Relaxed structures from a DFT study of interstitial H in amorphous In-Sn-Zn oxide (In:Sn:Zn = 1:1:1)

They can include metastable forms and reference structures, such as a clean host or a free molecule. Learned potentials proposed many of the starting structures, and made any amorphous part.

A periodic cell (HIn20O90Sn20Zn20, charge +1), relaxed in r2SCAN:
151
Lattice="12.3666 0 0 0 12.3666 0 0 0 12.3666" pbc="T T T"
O 2.035 11.026 -0.001
O 2.677 2.158 0.067
O 1.04 7.143 0.142
Zn 0.849 9.181 0.114
O 5.595 9.947 0.108
O 3.098 5.299 0.168
O 0.52 4.128 0.342
In 4.305 3.506 0.524
O 9.698 0.115 0.62
O 5.894 4.807 0.587
O 4.337 7.747 0.637
O 8.921 9.167 0.72
O 11.625 10.034 0.88
Zn 9.091 5.208 1.018
O 0.478 0.729 1.087
Sn 7.947 1.002 1.236
O 10.767 6.579 1.223
Zn 7.277 9.921 1.244
Sn 2.681 6.823 1.426
O 4.094 11.759 1.398
O 6.051 1.983 1.542
Sn 1.419 2.528 1.609
O 10.322 3.886 1.623
Zn 6.042 6.706 1.744
O 2.27 8.771 1.897
Sn 2.104 11.905 1.869
In 4.413 9.527 1.98
Sn 11.96 5.16 2.083
O 7.181 11.729 2.13
In 11.315 11.882 2.119
Zn 6.661 3.79 2.192
In 10.341 8.7 2.216
O 3.11 3.53 2.269
O 7.67 5.486 2.271
Zn 5.341 0.391 2.443
O 6.297 8.745 2.599
O 1.456 5.804 2.725
O 4.119 6.399 2.848
O 2.31 1.189 2.977
O 8.489 1.723 3.002
O 0.153 3.323 2.956
O 0.773 11.001 3.007
In 10.354 2.719 3.289
O 10.133 10.615 3.264
O 12.062 8.357 3.527
O 8.875 7.872 3.645
O 3.329 10.435 3.61
O 11.178 0.865 3.75
O 5.409 3.851 3.72
Zn 8.958 5.973 3.671
Sn 1.55 9.255 3.746
Sn 3.249 4.816 3.753
O 10.963 5.481 3.877
In 7.975 12.256 4.225
O 5.758 0.247 4.363
Sn 7.178 8.641 4.507
Zn 1.729 1.805 4.697
O 6.271 6.829 4.697
Zn 5.291 2.091 4.757
Zn 11.222 10.04 4.777
O 8.301 4.677 4.926
Zn 11.183 7.168 4.901
O 2.416 7.78 4.923
O 1.883 3.879 4.977
Zn 0.021 4.452 5.106
O 8.04 10.367 5.102
Zn 4.577 11.076 5.066
Sn 6.298 4.916 5.251
O 5.37 9.319 5.279
O 10.923 3.031 5.367
O 4.166 5.314 5.536
In 4.379 7.489 5.475
O 0.767 9.797 5.588
Sn 10.941 0.873 5.743
O 8.886 1.032 5.735
O 3.532 2.031 5.651
O 10.478 8.6 5.904
H 3.5 1.097 6.008
O 0.662 0.896 6.078
O 6.232 3.092 6.116
O 12.335 6.139 6.161
O 10.768 11.289 6.319
In 9.473 4.038 6.46
O 3.468 11.944 6.48
In 1.29 7.878 6.704
O 7.689 8.315 6.758
Sn 9.15 9.757 6.789
In 1.547 11.231 6.838
In 2.785 3.793 6.935
O 6.774 5.469 7.252
O 0.628 3.706 7.559
O 2.208 5.884 7.596
Zn 8.534 1.083 7.698
O 4.73 7.531 7.694
O 10.757 1.254 7.791
O 2.441 9.399 7.806
O 8.325 11.331 7.816
O 8.384 3.099 7.926
Sn 6.347 3.587 8.032
O 10.387 5.05 8.052
In 0.464 1.745 8.214
O 4.456 4.286 8.198
Sn 12.363 5.533 8.159
Sn 6.751 7.297 8.197
In 4.209 0.395 8.286
O 2.733 2.005 8.315
Zn 4.377 9.498 8.282
O 5.448 11.092 8.34
O 0.223 7.514 8.474
In 10.795 11.615 8.547
O 5.849 1.69 8.586
O 10.192 9.652 8.551
O 0.601 11.937 8.562
Sn 3.686 5.963 8.962
O 8.038 6.577 9.527
Zn 11.535 8.696 9.495
Sn 7.141 11.147 9.467
O 6.546 8.901 9.601
O 8.157 0.712 9.661
In 9.257 4.274 9.665
Zn 2.052 8.839 9.702
O 7.056 3.787 9.984
O 2.497 4.296 10.044
O 5.278 6.49 10.108
O 3.109 0.184 10.198
O 2.539 7.019 10.196
O 12.13 5.357 10.327
O 3.882 9.51 10.348
O 0.792 1.809 10.372
Sn 2.816 2.291 10.385
O 10.407 2.758 10.426
Sn 6.562 1.761 10.546
O 0.581 9.729 10.531
O 11.046 11.977 10.624
In 0.884 11.905 10.749
O 8.369 10.361 10.796
In 8.411 8.232 10.918
O 5.984 12.21 10.888
Zn 9.681 1.106 11.042
O 4.771 2.611 10.994
O 10.471 8.236 11.019
In 6.857 5.474 11.228
Zn 11.975 3.222 11.252
Sn 1.561 5.579 11.301
Sn 5.22 8.292 11.259
O 9.098 5.383 11.492
Zn 10.906 6.478 11.608
In 4.168 11.341 11.594
In 10.131 10.509 11.89
O 7.98 2.06 11.952
O 6.873 7.404 12.128

A periodic cell (HIn20O90Sn20Zn20, charge +1), relaxed in HSE06:
151
Lattice="12.3666 0 0 0 12.3666 0 0 0 12.3666" pbc="T T T"
O 2.655 2.189 0.06
O 1.051 7.153 0.13
Zn 0.823 9.181 0.107
O 5.571 9.942 0.122
O 3.075 5.329 0.165
O 0.509 4.134 0.345
In 4.258 3.571 0.472
O 9.7 0.101 0.624
O 5.888 4.796 0.555
O 4.338 7.738 0.65
O 8.922 9.182 0.723
O 11.611 10.048 0.87
Zn 9.091 5.186 1.002
O 0.458 0.777 1.105
O 10.765 6.569 1.207
Sn 7.96 0.988 1.257
Zn 7.265 9.912 1.261
Sn 2.662 6.83 1.435
O 4.061 11.742 1.412
O 6.109 1.963 1.591
Sn 1.42 2.571 1.612
O 10.32 3.888 1.657
Zn 6.051 6.722 1.731
Sn 2.076 11.968 1.801
O 2.272 8.774 1.896
In 4.399 9.517 1.988
Sn 11.947 5.17 2.08
O 7.185 11.723 2.137
In 11.326 11.88 2.127
Zn 6.614 3.801 2.183
In 10.334 8.719 2.225
O 3.118 3.558 2.251
O 7.662 5.476 2.252
Zn 5.349 0.369 2.436
O 6.284 8.75 2.617
O 1.436 5.805 2.704
O 4.093 6.395 2.846
O 2.308 1.215 2.949
O 8.563 1.652 3.012
O 0.158 3.346 2.959
O 0.83 11.011 2.967
In 10.391 2.69 3.285
O 10.165 10.614 3.261
O 12.08 8.389 3.522
O 8.861 7.874 3.628
O 5.397 3.867 3.745
Zn 8.945 5.967 3.661
Sn 1.575 9.271 3.747
O 3.379 10.351 3.665
O 11.232 0.859 3.766
Sn 3.278 4.811 3.756
O 10.963 5.506 3.868
In 7.961 12.254 4.242
O 5.764 0.248 4.37
Sn 7.184 8.636 4.512
Zn 1.738 1.799 4.691
O 6.271 6.834 4.708
Zn 5.294 2.092 4.783
Zn 11.239 10.037 4.786
Zn 11.212 7.185 4.894
O 2.422 7.791 4.941
O 1.909 3.891 4.974
O 8.287 4.712 4.963
Zn 0.032 4.464 5.073
O 8.053 10.359 5.091
Zn 4.597 11.059 5.091
Sn 6.29 4.931 5.274
O 5.408 9.306 5.33
O 10.912 3.034 5.361
O 4.173 5.336 5.535
In 4.384 7.503 5.477
O 0.791 9.808 5.583
Sn 10.947 0.871 5.745
O 8.898 1.017 5.737
O 3.524 2.026 5.66
O 10.46 8.606 5.887
H 3.495 1.101 6.024
O 0.664 0.9 6.082
O 6.225 3.113 6.134
O 12.344 6.132 6.161
O 10.765 11.297 6.314
In 9.47 4.034 6.458
O 3.474 11.947 6.504
In 1.309 7.865 6.711
O 7.707 8.315 6.77
Sn 9.153 9.762 6.784
In 1.57 11.218 6.84
In 2.78 3.802 6.941
O 6.751 5.477 7.274
O 0.643 3.708 7.579
O 2.214 5.88 7.606
Zn 8.534 1.077 7.694
O 4.737 7.523 7.709
O 10.777 1.245 7.786
O 2.446 9.389 7.807
O 8.312 11.313 7.813
O 8.377 3.107 7.922
Sn 6.341 3.595 8.045
O 10.39 5.019 8.059
Sn 12.356 5.527 8.149
In 0.484 1.737 8.189
O 4.45 4.291 8.201
Sn 6.75 7.314 8.192
In 4.215 0.401 8.298
O 2.74 2.01 8.319
Zn 4.39 9.492 8.31
O 5.446 11.102 8.355
O 0.208 7.5 8.45
O 10.212 9.666 8.523
In 10.812 11.613 8.53
O 0.611 11.929 8.543
O 5.835 1.707 8.599
Sn 3.69 5.964 8.964
O 8.006 6.602 9.536
Zn 11.524 8.685 9.487
Sn 7.138 11.152 9.461
O 8.133 0.706 9.647
O 6.516 8.903 9.602
In 9.26 4.226 9.665
Zn 2.053 8.832 9.7
O 7.05 3.778 9.987
O 2.508 4.287 10.077
O 5.246 6.49 10.143
O 3.123 0.189 10.193
O 2.521 7.004 10.173
O 0.799 1.788 10.345
O 12.141 5.353 10.315
Sn 2.811 2.283 10.381
O 3.877 9.5 10.37
Sn 6.549 1.749 10.55
O 10.402 2.747 10.459
O 0.58 9.72 10.521
O 11.042 11.956 10.607
In 0.874 11.889 10.707
O 8.369 10.356 10.773
In 8.394 8.246 10.911
O 5.975 12.2 10.879
Zn 9.668 1.089 11.041
O 4.761 2.585 11.01
O 10.444 8.222 11
Zn 12.003 3.202 11.233
In 6.857 5.485 11.207
Sn 1.552 5.591 11.292
Sn 5.212 8.288 11.274
O 9.081 5.354 11.47
Zn 10.877 6.466 11.591
In 4.166 11.335 11.59
In 10.112 10.52 11.896
O 7.962 2.002 11.952
O 6.872 7.41 12.12
O 2.018 11.08 12.328

A periodic cell (HIn20O90Sn20Zn20, charge -1), relaxed in r2SCAN:
151
Lattice="12.3666 0 0 0 12.3666 0 0 0 12.3666" pbc="T T T"
O 5.599 9.984 0.103
O 2.678 2.149 0.196
O 3.159 5.262 0.204
O 1.057 7.09 0.162
Zn 0.847 9.157 0.203
O 1.966 10.949 0.178
O 9.627 0.077 0.41
O 0.593 4.117 0.387
In 4.388 3.402 0.601
O 5.913 4.835 0.575
O 4.344 7.756 0.659
O 8.87 9.252 0.718
O 11.565 10.051 0.896
Zn 9.1 5.247 1.007
O 10.769 6.664 1.202
Zn 7.263 10.111 1.237
O 0.517 0.763 1.279
Sn 8.161 1.257 1.369
O 5.924 2.003 1.416
O 4.124 11.759 1.426
O 10.434 3.963 1.454
Sn 2.693 6.759 1.468
Zn 6.049 6.77 1.675
Sn 1.484 2.519 1.825
O 2.242 8.698 1.936
In 4.381 9.546 1.949
Sn 11.985 5.209 2.032
Sn 2.138 11.855 2.023
In 11.274 11.937 2.044
Zn 6.707 3.913 2.189
O 7.689 5.741 2.199
In 10.327 8.708 2.177
O 7.355 11.926 2.196
Zn 5.415 0.472 2.429
O 3.159 3.534 2.351
O 6.298 8.914 2.588
O 8.159 2.793 2.679
O 1.42 5.81 2.743
O 9.831 0.96 2.81
O 4.132 6.399 2.887
O 0.093 3.348 3.028
O 0.679 10.979 3.069
O 2.365 1.121 3.178
In 10.176 2.994 3.291
O 10.164 10.662 3.331
O 12.01 8.339 3.547
O 3.229 10.46 3.533
Zn 8.945 6.108 3.63
O 8.873 8.004 3.619
O 5.451 3.919 3.764
O 10.896 5.461 3.801
Sn 1.503 9.216 3.762
Sn 3.43 4.77 3.858
In 8.558 12.007 4.049
H 11.694 0.594 4.177
O 5.618 0.279 4.326
Sn 7.154 8.707 4.475
O 6.316 6.892 4.671
Zn 5.418 2.102 4.833
Zn 11.245 9.968 4.835
Zn 11.201 7.084 4.921
O 2.433 7.773 4.931
Zn 4.575 11.111 4.94
O 2.047 3.919 5.037
Zn 0.162 4.326 5.003
O 8.398 4.849 4.975
Zn 2.378 1.171 5.111
O 5.335 9.359 5.226
O 8.046 10.357 5.165
O 10.935 3.029 5.325
Sn 6.388 4.991 5.281
In 4.404 7.523 5.495
O 9.015 0.983 5.623
O 4.309 5.393 5.616
O 0.754 9.704 5.637
Sn 11.091 0.875 5.766
O 10.451 8.516 5.917
O 3.849 2.109 6.03
O 6.466 3.146 6.092
O 12.344 6.019 6.135
O 3.275 11.858 6.222
O 0.797 0.848 6.284
O 10.787 11.246 6.351
In 9.544 4.082 6.476
In 1.318 7.791 6.713
O 7.64 8.348 6.784
Sn 9.159 9.704 6.824
In 2.792 3.734 7.009
In 1.501 11.111 6.96
O 6.819 5.519 7.294
Zn 8.574 1.073 7.606
O 0.632 3.648 7.621
O 2.206 5.849 7.625
In 4.29 0.698 7.665
O 4.69 7.553 7.701
O 10.785 1.235 7.782
O 8.344 11.33 7.806
O 8.464 3.09 7.924
O 2.44 9.336 7.86
Sn 6.412 3.62 8.026
O 10.396 5.052 8.114
O 4.503 4.29 8.222
Sn 0.015 5.479 8.181
Sn 6.689 7.357 8.221
O 5.347 11.285 8.219
In 0.494 1.69 8.328
Zn 4.369 9.62 8.349
O 2.723 1.947 8.436
O 0.191 7.473 8.444
O 5.897 1.744 8.554
O 10.208 9.606 8.565
In 10.779 11.587 8.556
O 0.575 11.851 8.65
Sn 3.697 5.942 8.979
Sn 7.06 11.196 9.393
O 8 6.716 9.549
Zn 11.56 8.666 9.522
O 6.362 9.034 9.513
O 8.141 0.732 9.617
In 9.303 4.178 9.711
Zn 2.057 8.789 9.755
O 7.087 3.811 9.977
O 2.52 4.236 10.075
O 5.287 6.532 10.101
O 2.546 6.972 10.223
O 2.947 0.136 10.403
O 12.155 5.362 10.355
O 3.827 9.544 10.406
O 0.77 1.793 10.467
Sn 2.812 2.2 10.49
O 10.466 2.697 10.463
Sn 6.553 1.753 10.563
O 0.592 9.653 10.602
O 11.083 11.929 10.608
O 8.337 10.349 10.681
In 0.91 11.828 10.818
In 8.415 8.27 10.938
O 5.97 12.202 10.854
Zn 9.634 1.064 11.012
O 4.767 2.585 11.004
O 10.473 8.255 11.05
In 6.871 5.501 11.216
Sn 1.597 5.502 11.345
Sn 5.2 8.337 11.258
Zn 11.973 3.144 11.417
O 9.103 5.403 11.453
Zn 10.936 6.479 11.586
In 4.16 11.396 11.638
In 10.09 10.521 11.841
O 7.979 2.1 11.943
O 6.853 7.454 12.098

A periodic cell (HIn20O90Sn20Zn20, charge -1), relaxed in HSE06:
151
Lattice="12.3666 0 0 0 12.3666 0 0 0 12.3666" pbc="T T T"
O 1.077 7.115 0.147
O 5.586 9.972 0.11
O 2.622 2.207 0.188
O 3.134 5.281 0.212
Zn 0.847 9.158 0.194
O 1.948 10.946 0.193
O 9.722 0.064 0.393
O 0.554 4.156 0.374
O 5.907 4.814 0.497
In 4.339 3.427 0.584
O 4.362 7.733 0.691
O 8.871 9.283 0.708
O 11.557 10.027 0.894
Zn 9.072 5.223 0.987
O 10.741 6.662 1.181
O 0.54 0.767 1.305
Zn 7.265 10.135 1.256
Sn 8.328 1.218 1.369
O 4.123 11.765 1.415
O 5.789 2.115 1.453
O 10.415 3.961 1.476
Sn 2.657 6.751 1.485
Zn 5.924 6.55 1.593
Sn 1.481 2.522 1.849
Sn 11.95 5.22 2.014
O 2.272 8.685 1.967
In 4.381 9.546 1.953
Sn 2.157 11.86 2.027
In 11.323 11.901 2.036
Zn 6.688 3.81 2.175
O 7.643 5.664 2.188
In 10.305 8.708 2.177
O 7.407 11.994 2.192
Zn 5.432 0.52 2.4
O 3.119 3.572 2.356
O 8.189 2.729 2.666
O 1.344 5.852 2.724
O 6.289 9.158 2.682
O 9.918 0.954 2.801
O 4.116 6.343 2.861
O 0.09 3.363 3.022
O 0.701 10.976 3.058
O 2.368 1.124 3.179
In 10.197 2.991 3.3
O 10.176 10.666 3.319
O 12.009 8.368 3.548
O 3.225 10.467 3.53
Zn 8.895 6.111 3.606
O 8.825 8.01 3.58
O 5.464 3.934 3.8
O 10.868 5.479 3.784
Sn 1.511 9.22 3.767
Sn 3.488 4.738 3.885
In 8.602 11.995 4.044
H 11.711 0.604 4.196
O 5.593 0.297 4.303
Sn 7.138 8.74 4.482
O 6.313 6.921 4.681
Zn 11.248 9.959 4.838
Zn 5.434 2.102 4.865
Zn 11.207 7.09 4.912
O 2.455 7.797 4.944
Zn 4.586 11.112 4.927
Zn 0.182 4.358 4.962
O 8.388 4.885 5.008
Zn 2.397 1.155 5.118
O 2.074 3.956 5.052
O 8.065 10.362 5.167
O 10.929 3.039 5.323
Sn 6.392 5.022 5.307
O 5.34 9.367 5.303
In 4.413 7.542 5.534
O 9.037 0.972 5.605
O 4.333 5.424 5.622
O 0.769 9.701 5.641
Sn 11.101 0.876 5.77
O 10.412 8.519 5.892
O 3.847 2.121 6.049
O 6.464 3.177 6.11
O 12.351 6.019 6.132
O 3.288 11.868 6.233
O 0.804 0.843 6.287
O 10.785 11.252 6.34
In 9.545 4.088 6.472
In 1.338 7.781 6.714
O 7.641 8.366 6.811
Sn 9.154 9.712 6.824
In 2.792 3.735 7.026
In 1.532 11.095 6.954
O 6.806 5.529 7.322
Zn 8.582 1.059 7.599
O 0.658 3.649 7.649
O 2.216 5.848 7.633
In 4.298 0.707 7.668
O 4.697 7.544 7.724
O 10.807 1.219 7.781
O 8.332 11.326 7.806
O 8.467 3.091 7.913
O 2.452 9.328 7.859
Sn 6.412 3.624 8.037
O 10.412 5.021 8.114
O 4.502 4.296 8.23
Sn 0.021 5.476 8.172
Sn 6.687 7.375 8.227
O 5.343 11.3 8.238
In 0.522 1.677 8.31
O 0.185 7.464 8.415
Zn 4.383 9.621 8.375
O 2.736 1.934 8.453
O 10.227 9.618 8.536
In 10.832 11.57 8.526
O 5.89 1.756 8.56
O 0.607 11.84 8.633
Sn 3.697 5.937 8.991
Sn 7.058 11.2 9.389
Zn 11.552 8.649 9.506
O 6.35 9.043 9.524
O 8.117 0.734 9.612
O 7.979 6.745 9.56
In 9.313 4.135 9.699
Zn 2.063 8.777 9.752
O 7.093 3.787 9.98
O 2.523 4.232 10.101
O 5.267 6.539 10.12
O 2.533 6.955 10.21
O 12.164 5.38 10.332
O 0.766 1.781 10.439
O 3.826 9.526 10.431
O 2.931 0.137 10.451
Sn 2.799 2.196 10.496
O 10.445 2.684 10.509
Sn 6.531 1.738 10.571
O 0.591 9.648 10.585
O 11.096 11.896 10.576
O 8.346 10.364 10.665
In 0.92 11.805 10.802
O 5.96 12.189 10.843
In 8.386 8.3 10.942
Zn 9.629 1.022 10.967
O 4.747 2.549 11.01
O 10.44 8.254 11.024
In 6.883 5.513 11.168
Sn 1.584 5.508 11.346
Sn 5.197 8.327 11.282
Zn 11.995 3.126 11.402
O 9.097 5.368 11.425
Zn 10.896 6.47 11.561
In 4.164 11.384 11.642
In 10.113 10.496 11.819
O 7.94 2.01 11.975
O 6.854 7.448 12.089

A periodic cell (HIn20O90Sn20Zn20, charge +1), relaxed in r2SCAN:
151
Lattice="12.3666 0 0 0 12.3666 0 0 0 12.3666" pbc="T T T"
O 2.714 2.171 0.127
O 1.033 7.097 0.116
Zn 0.851 9.176 0.146
O 5.611 9.988 0.069
O 2.017 10.93 0.116
O 3.149 5.277 0.175
O 0.576 4.111 0.397
In 4.359 3.494 0.529
O 4.245 7.84 0.532
O 5.927 4.839 0.586
O 9.697 0.139 0.655
O 8.901 9.197 0.702
O 11.606 10.041 0.883
Zn 9.185 5.163 0.989
O 0.56 0.703 1.201
Sn 7.945 1.038 1.246
O 10.809 6.551 1.244
Zn 7.265 9.982 1.226
Sn 2.697 6.833 1.377
O 4.134 11.788 1.374
O 6.044 2.034 1.544
O 10.427 3.858 1.635
Sn 1.52 2.454 1.72
Zn 6.125 6.721 1.735
O 2.223 8.729 1.92
In 4.414 9.521 1.907
Sn 2.16 11.807 1.972
Sn 12.049 5.149 2.109
In 11.337 11.872 2.144
Zn 6.725 3.81 2.188
O 7.758 5.476 2.24
In 10.345 8.706 2.193
O 7.18 11.775 2.155
O 3.202 3.484 2.342
Zn 5.316 0.456 2.447
O 6.305 8.753 2.544
O 1.55 5.802 2.717
O 4.213 6.458 2.75
O 8.461 1.817 3.001
O 0.265 3.307 3.033
O 2.437 1.085 3.114
O 0.744 10.979 3.101
In 10.374 2.732 3.321
O 10.141 10.595 3.257
O 12.045 8.302 3.513
O 3.295 10.45 3.494
Zn 9.031 5.994 3.633
O 8.869 7.887 3.588
O 5.473 3.932 3.725
Sn 3.413 4.889 3.703
O 11.115 0.856 3.764
Sn 1.51 9.199 3.759
O 11.021 5.461 3.893
H 1.431 3.442 4.214
In 7.953 12.319 4.24
O 5.732 0.317 4.376
Sn 7.195 8.683 4.456
O 6.284 6.878 4.671
Zn 5.304 2.182 4.808
Zn 11.2 10.035 4.782
O 1.878 4.023 4.895
Zn 11.173 7.178 4.913
O 2.445 7.777 4.931
Zn 4.561 11.075 4.945
Zn 2.319 1.017 5.041
O 8.369 4.774 4.952
O 8.037 10.409 5.072
O 5.371 9.361 5.185
Zn 12.3 4.488 5.302
Sn 6.368 4.989 5.262
O 10.924 3.034 5.397
O 4.192 5.362 5.523
In 4.409 7.542 5.5
O 0.719 9.702 5.617
O 8.902 1.059 5.744
Sn 10.973 0.867 5.762
O 3.709 2.135 5.922
O 10.405 8.598 5.874
O 0.676 0.813 6.147
O 6.377 3.161 6.103
O 12.3 6.189 6.229
O 3.238 11.868 6.178
O 10.762 11.286 6.333
In 9.475 4.057 6.492
In 1.316 7.84 6.726
O 7.642 8.376 6.736
Sn 9.129 9.784 6.784
In 1.436 11.115 6.942
In 2.79 3.769 6.96
O 6.797 5.544 7.265
O 0.612 3.709 7.495
In 4.261 0.704 7.634
O 2.207 5.852 7.592
Zn 8.525 1.112 7.688
O 4.7 7.575 7.678
O 10.755 1.265 7.804
O 2.424 9.378 7.836
O 8.285 11.347 7.795
O 8.416 3.133 7.969
Sn 6.386 3.662 8.033
O 10.406 5.048 8.096
In 0.464 1.733 8.249
O 4.481 4.319 8.186
Sn 0.009 5.533 8.226
Sn 6.718 7.383 8.198
O 5.333 11.309 8.202
Zn 4.342 9.659 8.317
O 2.692 1.973 8.358
O 5.867 1.764 8.514
O 0.259 7.516 8.527
O 10.189 9.661 8.537
In 10.749 11.634 8.59
O 0.542 11.915 8.624
Sn 3.706 5.985 8.943
Sn 7.054 11.178 9.406
O 8.016 6.721 9.539
Zn 11.531 8.718 9.499
O 6.416 9.051 9.504
O 8.142 0.736 9.629
In 9.293 4.249 9.712
Zn 2.035 8.801 9.741
O 7.058 3.825 9.994
O 2.51 4.241 10.039
O 5.309 6.554 10.062
O 2.554 6.98 10.205
O 2.944 0.162 10.346
O 3.842 9.554 10.333
O 0.763 1.836 10.401
Sn 2.813 2.213 10.421
O 12.149 5.336 10.354
Sn 6.538 1.762 10.498
O 10.415 2.758 10.514
O 0.578 9.719 10.558
O 8.354 10.382 10.726
O 11.035 11.996 10.661
In 0.901 11.875 10.805
O 5.969 12.216 10.852
O 4.77 2.592 10.99
In 8.436 8.275 10.953
O 10.494 8.253 11.042
Zn 9.651 1.105 11.05
In 6.87 5.526 11.219
Sn 5.211 8.354 11.213
Sn 1.598 5.507 11.312
Zn 11.993 3.178 11.356
O 9.099 5.427 11.476
Zn 10.995 6.52 11.637
In 4.144 11.384 11.584
O 7.95 2.042 11.931
In 10.1 10.549 11.899
O 6.843 7.455 12.117

A periodic cell (HIn20O90Sn20Zn20, charge +1), relaxed in HSE06:
151
Lattice="12.3666 0 0 0 12.3666 0 0 0 12.3666" pbc="T T T"
O 1.038 7.057 0.009
O 5.597 9.978 0.067
O 1.99 10.991 0.129
O 2.697 2.147 0.161
O 3.159 5.263 0.183
Zn 0.88 9.274 0.195
O 0.581 4.075 0.426
In 4.348 3.441 0.548
O 4.153 7.885 0.482
O 9.679 0.113 0.644
O 5.871 4.816 0.622
O 8.901 9.156 0.71
Zn 9.241 5.2 0.93
O 11.565 10.054 0.872
Sn 7.946 1.02 1.249
Zn 7.256 9.965 1.213
O 0.542 0.733 1.259
O 10.853 6.541 1.257
Sn 2.674 6.819 1.357
O 4.119 11.776 1.376
O 6.064 2.031 1.573
Sn 1.502 2.479 1.738
O 10.41 3.872 1.681
Zn 6.179 6.725 1.771
O 2.136 8.701 1.884
In 4.397 9.5 1.881
Sn 2.152 11.846 1.971
Sn 12.042 5.118 2.127
O 7.178 11.767 2.146
In 11.331 11.881 2.14
Zn 6.721 3.824 2.193
O 7.783 5.47 2.212
In 10.331 8.748 2.229
Zn 5.329 0.437 2.436
O 3.192 3.497 2.359
O 6.289 8.747 2.536
O 1.531 5.802 2.684
O 4.185 6.483 2.733
O 8.492 1.764 3
O 2.44 1.096 3.126
O 0.26 3.316 3.07
O 0.758 10.978 3.077
In 10.38 2.713 3.331
O 10.156 10.616 3.259
O 12.033 8.333 3.523
O 3.294 10.398 3.464
Zn 9.025 5.984 3.626
O 8.857 7.891 3.574
O 5.481 3.959 3.744
Sn 3.448 4.901 3.703
Sn 1.502 9.203 3.742
O 11.125 0.856 3.784
O 11.024 5.484 3.898
H 1.518 3.437 4.277
In 7.937 12.333 4.254
O 5.731 0.332 4.374
Sn 7.205 8.693 4.447
O 6.302 6.891 4.643
Zn 5.302 2.202 4.83
Zn 11.213 10.053 4.793
O 1.917 4.067 4.92
Zn 11.183 7.192 4.924
O 2.444 7.801 4.92
Zn 4.55 11.073 4.924
O 8.366 4.823 5.008
Zn 2.308 1.015 5.055
O 8.043 10.419 5.05
O 5.387 9.37 5.158
Zn 12.301 4.501 5.262
Sn 6.367 5.02 5.287
O 10.9 3.048 5.407
In 4.417 7.57 5.434
O 4.222 5.417 5.497
O 0.738 9.705 5.617
Sn 10.963 0.879 5.772
O 8.896 1.058 5.758
O 3.699 2.144 5.942
O 10.384 8.616 5.854
O 6.367 3.197 6.119
O 0.662 0.819 6.159
O 12.3 6.181 6.243
O 3.234 11.869 6.168
O 10.741 11.307 6.321
In 9.479 4.077 6.524
In 1.328 7.83 6.715
O 7.643 8.399 6.707
Sn 9.128 9.8 6.769
In 1.462 11.094 6.947
In 2.767 3.738 7.023
O 6.761 5.57 7.286
O 0.625 3.7 7.534
In 4.271 0.711 7.619
O 2.216 5.845 7.567
O 4.722 7.57 7.617
Zn 8.513 1.129 7.7
O 10.764 1.262 7.811
O 2.444 9.359 7.836
O 8.273 11.322 7.798
O 8.409 3.171 7.994
Sn 6.378 3.681 8.046
O 10.419 5.045 8.128
In 0.476 1.71 8.246
O 4.467 4.336 8.189
Sn 0.017 5.53 8.235
Sn 6.74 7.428 8.182
O 5.336 11.349 8.193
O 2.694 1.919 8.376
Zn 4.355 9.697 8.364
O 5.859 1.786 8.508
O 0.282 7.512 8.516
O 10.22 9.678 8.493
In 10.753 11.637 8.569
O 0.541 11.886 8.604
Sn 3.778 6.085 8.804
O 6.29 9.085 9.423
Sn 7.059 11.135 9.406
O 8.033 6.788 9.492
Zn 11.531 8.726 9.464
O 8.131 0.705 9.622
Zn 2.034 8.755 9.742
In 9.272 4.311 9.753
O 7.002 3.809 9.998
O 5.323 6.579 10.029
O 2.491 4.105 10.052
O 2.602 6.915 10.144
O 12.229 5.336 10.343
O 2.928 0.123 10.366
O 0.743 1.771 10.399
O 3.812 9.552 10.364
Sn 6.526 1.728 10.478
Sn 2.799 2.147 10.451
O 10.373 2.819 10.578
O 0.597 9.698 10.573
O 11.008 11.969 10.641
O 8.323 10.238 10.702
In 0.884 11.845 10.772
O 5.972 12.177 10.829
Zn 9.649 1.121 11.04
O 4.758 2.497 11.035
O 10.542 8.261 11.043
In 8.505 8.11 11.055
In 6.756 5.481 11.242
Sn 5.205 8.363 11.2
Zn 12.018 3.181 11.325
Sn 1.688 5.438 11.253
O 8.881 5.449 11.473
In 4.148 11.378 11.59
Zn 11.459 6.796 11.787
O 7.914 1.982 11.923
In 10.057 10.53 11.874
O 6.786 7.437 12.118
